Relaxed structures from a DFT study of interstitial N next to interstitial O in SiC (P63mc); 4H polytype, on the C site with 4 Si at 1.89 Å

They can include metastable forms, forms that only their symmetry keeps from distorting, and reference structures, such as a clean host or a free molecule. Many lattices were held, and may come from another functional. Learned potentials proposed many of the starting structures, and made any amorphous part.

A supercell with the defect (80 C, 1 N, 1 O and 80 Si atoms, charge +1), relaxed in r2SCAN:
162
Lattice="-6.1558 10.6622 0 7.6948 -2.6655 -10.0772 -12.3116 -5.3311 0" pbc="T T T"
Si -0.011 0.034 -10.076
Si -0.004 -5.317 -10.046
Si 1.524 -2.603 -10.018
Si 4.63 -2.615 -10.027
Si -4.63 2.705 -10.031
Si -1.531 2.711 -10.03
Si 0.009 5.343 -10.032
Si -3.079 5.472 -9.87
C -3.065 -5.356 -8.232
C -6.163 -5.345 -8.228
C -7.711 -2.654 -8.223
C -4.612 -2.673 -8.206
C -1.52 -2.655 -8.221
C 4.613 -2.648 -8.157
C -9.232 -0.002 -8.191
C -6.15 0 -8.198
C -3.077 0.009 -8.197
C -0.011 0.019 -8.186
C 3.064 0.019 -8.193
C -7.685 2.649 -8.206
C -10.772 2.656 -8.201
C -4.618 2.67 -8.153
C -1.544 2.678 -8.152
C 1.53 2.675 -8.187
C -6.153 5.332 -8.172
C 0.005 5.329 -8.156
C 1.535 -2.63 -8.142
C -3.08 5.39 -8.048
Si -3.036 -3.579 -7.651
Si -4.616 -6.23 -7.609
Si -6.192 -3.572 -7.65
Si -7.692 -0.889 -7.569
Si -4.613 -0.88 -7.59
Si -1.541 -0.883 -7.565
Si 4.594 -0.881 -7.581
Si -9.229 1.771 -7.568
Si 3.072 1.789 -7.563
Si -7.676 4.418 -7.59
Si -0.001 -3.545 -7.547
Si 1.526 -0.86 -7.539
Si -6.152 1.768 -7.548
Si -3.079 1.778 -7.538
Si -0.005 1.788 -7.541
Si 1.544 4.444 -7.544
Si -4.622 4.45 -7.515
Si -1.536 4.456 -7.511
Si -0.002 7.113 -7.548
Si -3.085 7.158 -7.486
C -6.204 -3.604 -5.788
C -3.026 -3.608 -5.788
C -7.744 -6.249 -5.709
C -9.228 -3.551 -5.661
C -10.768 -0.893 -5.653
C -7.688 -0.9 -5.669
C -4.613 -0.925 -5.663
C -1.545 -0.895 -5.665
C -6.146 1.743 -5.654
C -12.319 1.771 -5.657
C -9.228 1.764 -5.671
C -10.774 4.419 -5.715
C -7.652 4.394 -5.715
C 1.526 -0.877 -5.65
C -3.082 1.76 -5.644
C -0.001 1.777 -5.65
C -4.621 4.433 -5.633
C -1.54 4.44 -5.631
C -6.166 7.107 -5.65
C -3.094 7.118 -5.616
Si -4.614 -2.752 -5.417
Si -6.213 -5.396 -5.173
Si -9.177 5.262 -5.172
Si -7.678 -2.672 -5.056
Si -1.557 -2.668 -5.05
Si -10.771 2.644 -5.054
Si -10.769 -2.669 -5.034
Si -12.309 -0.006 -5.029
Si -9.227 -0.011 -5.039
Si -6.157 -0.028 -5.025
Si -3.071 -0.018 -5.021
Si -0.008 0.002 -5.031
Si 3.068 0.002 -5.041
Si -7.681 2.636 -5.047
Si -4.619 2.653 -5.023
Si -1.539 2.661 -5.024
Si -6.156 5.324 -5.036
Si -3.084 5.33 -5.02
Si -4.631 8.007 -5.022
Si -1.551 7.985 -5.031
O -4.618 -3.229 -3.803
C -12.398 5.181 -3.296
C -9.151 5.193 -3.293
C -9.22 -5.336 -3.155
C -10.77 2.634 -3.162
C -7.678 2.642 -3.16
C -6.176 5.334 -3.151
C -10.761 -2.676 -3.15
C -7.639 -2.676 -3.146
C -12.309 -0.008 -3.146
C -9.219 -0.015 -3.149
C -6.154 0.016 -3.131
C -3.071 0.027 -3.129
C -0.007 -0.006 -3.145
C -13.872 2.628 -3.147
C -4.619 2.667 -3.139
C -1.534 2.673 -3.142
C -3.091 5.324 -3.14
C -7.747 7.994 -3.142
C -4.635 7.998 -3.143
Si -10.777 5.876 -3.046
Si -10.765 -4.456 -2.526
Si -7.663 -4.46 -2.53
C -4.613 -2.522 -2.528
Si -12.302 -1.78 -2.523
Si -9.219 -1.795 -2.524
Si -13.861 0.867 -2.519
Si -10.766 0.867 -2.524
Si -7.689 0.896 -2.515
Si -4.616 0.905 -2.492
Si -1.528 0.909 -2.513
Si -15.395 3.545 -2.521
Si -12.334 3.482 -2.539
Si -9.213 3.492 -2.541
Si -6.158 3.557 -2.519
Si -3.081 3.554 -2.517
Si -7.727 6.212 -2.525
Si -4.632 6.219 -2.52
Si -6.167 8.877 -2.513
Si -6.243 -1.67 -2.362
Si -2.985 -1.667 -2.361
N -10.794 6.867 -1.748
C -10.765 -4.452 -0.638
C -12.302 -1.772 -0.634
C -9.224 -1.772 -0.632
C -13.847 0.896 -0.629
C -10.767 0.902 -0.632
C -7.697 0.925 -0.624
C -4.616 0.907 -0.598
C -1.53 0.901 -0.624
C -15.387 3.552 -0.631
C -12.303 3.591 -0.64
C -9.245 3.6 -0.64
C -6.164 3.571 -0.626
C -3.079 3.564 -0.629
C -13.836 6.234 -0.634
C -7.711 6.239 -0.629
C -4.629 6.228 -0.632
C -6.16 8.885 -0.62
C -6.185 -1.705 -0.496
C -9.202 8.947 -0.494
C -10.776 6.397 -0.383
Si -10.765 -2.675 -0.032
Si -12.306 0.007 -0.022
Si -9.223 0.015 -0.02
Si 0.004 -0.001 -0.009
Si -13.845 2.677 -0.012
Si -10.771 2.686 -0.014
Si -4.624 2.689 0.001
Si -1.536 2.673 -0.026
Si -15.38 5.326 -0.016
Si -6.166 5.344 -0.002
Si -3.088 5.345 -0.022
Si -4.617 7.998 -0.003
